Relaxed structures: Fd-3m C(110) on R-3 Ba2BiSbO6(10-14)

6 cells of C(110) on 1 of Ba2BiSbO6(10-14), with [1-1-1] along [1-210]; the film is strained by −1.6% and −2.0% in the plane and +0.3% along its normal. The learned potential PET-MAD placed the film on the substrate, for up to three pairs of terminations. DFT then relaxed up to 6 Å on each side of the interface, with the rest of the substrate held and the rest of the film rigid, and the same atoms of each slab alone.

The strained slab of Fd-3m C(110) alone (C132H12), relaxed in r2SCAN+rVV10:
144
Lattice="6.0659 0 0 0 8.5422 0 0 0 26.88" pbc="T T F"
C 1.92 0.817 6.776
C 0.513 0.968 6.776
C 5.965 2.241 6.776
C 4.558 2.392 6.775
C 3.941 3.663 6.774
C 2.534 3.817 6.774
C 1.917 5.088 6.775
C 0.51 5.241 6.775
C 5.962 6.514 6.774
C 4.555 6.662 6.774
C 3.944 7.936 6.774
C 2.537 8.087 6.774
C 4.521 0.206 7.852
C 6.001 0.157 7.854
C 2.499 1.631 7.852
C 3.979 1.58 7.852
C 1.957 3.005 7.852
C 0.477 3.054 7.853
C 5.999 4.427 7.852
C 4.519 4.475 7.851
C 3.978 5.85 7.852
C 2.498 5.901 7.851
C 0.476 7.325 7.851
C 1.956 7.276 7.852
C 0.462 0.893 9.146
C 1.977 0.891 9.144
C 4.504 2.317 9.145
C 6.019 2.314 9.144
C 2.481 3.742 9.146
C 3.996 3.739 9.145
C 0.459 5.165 9.145
C 1.974 5.164 9.144
C 4.503 6.587 9.145
C 6.018 6.587 9.144
C 2.482 8.011 9.145
C 3.997 8.009 9.145
C 4.501 0.18 10.403
C 6.019 0.181 10.403
C 2.479 1.604 10.403
C 3.997 1.605 10.403
C 0.457 3.027 10.403
C 1.975 3.028 10.403
C 4.501 4.451 10.403
C 6.019 4.452 10.403
C 2.479 5.875 10.403
C 3.997 5.876 10.403
C 0.457 7.298 10.403
C 1.975 7.299 10.403
C 0.457 0.892 11.665
C 1.975 0.893 11.665
C 4.501 2.315 11.665
C 6.019 2.317 11.665
C 2.479 3.739 11.665
C 3.997 3.74 11.665
C 0.457 5.163 11.665
C 1.975 5.164 11.665
C 4.501 6.587 11.665
C 6.019 6.588 11.665
C 2.479 8.01 11.665
C 3.997 8.011 11.665
C 4.501 0.18 12.928
C 6.019 0.181 12.928
C 2.479 1.604 12.928
C 3.997 1.605 12.928
C 0.457 3.027 12.928
C 1.975 3.028 12.928
C 4.501 4.451 12.928
C 6.019 4.452 12.928
C 2.479 5.875 12.928
C 3.997 5.876 12.928
C 0.457 7.298 12.928
C 1.975 7.299 12.928
C 0.457 0.892 14.19
C 1.975 0.893 14.191
C 4.501 2.315 14.19
C 6.019 2.317 14.191
C 2.479 3.739 14.19
C 3.997 3.74 14.191
C 0.457 5.163 14.19
C 1.975 5.164 14.191
C 4.501 6.587 14.19
C 6.019 6.588 14.191
C 2.479 8.01 14.19
C 3.997 8.011 14.191
C 4.501 0.18 15.453
C 6.019 0.181 15.453
C 2.479 1.604 15.453
C 3.997 1.605 15.453
C 0.457 3.027 15.453
C 1.975 3.028 15.453
C 4.501 4.451 15.453
C 6.019 4.452 15.453
C 2.479 5.875 15.453
C 3.997 5.876 15.453
C 0.457 7.298 15.453
C 1.975 7.299 15.453
C 0.457 0.892 16.71
C 1.975 0.894 16.71
C 4.501 2.315 16.71
C 6.019 2.317 16.71
C 2.479 3.739 16.71
C 3.997 3.741 16.71
C 0.457 5.163 16.71
C 1.975 5.165 16.71
C 4.501 6.587 16.71
C 6.019 6.588 16.71
C 2.479 8.01 16.71
C 3.997 8.012 16.71
C 4.503 0.181 17.969
C 6.018 0.18 17.969
C 2.481 1.605 17.969
C 3.995 1.604 17.969
C 0.459 3.029 17.969
C 1.974 3.027 17.969
C 4.503 4.452 17.969
C 6.018 4.451 17.969
C 2.481 5.876 17.969
C 3.995 5.875 17.969
C 0.459 7.3 17.969
C 1.974 7.299 17.969
C 0.466 0.902 19.206
C 1.966 0.883 19.207
C 4.51 2.326 19.206
C 6.01 2.306 19.207
C 2.488 3.749 19.206
C 3.988 3.73 19.207
C 0.466 5.173 19.206
C 1.966 5.154 19.207
C 4.51 6.597 19.206
C 6.01 6.577 19.207
C 2.488 8.021 19.206
C 3.988 8.001 19.207
H 0.118 0.406 20.111
H 2.317 1.378 20.111
H 4.162 1.829 20.111
H 0.295 2.802 20.111
H 2.14 3.253 20.111
H 4.339 4.226 20.111
H 0.118 4.677 20.111
H 2.317 5.649 20.111
H 4.162 6.101 20.111
H 0.295 7.073 20.111
H 2.14 7.524 20.111
H 4.339 8.497 20.111
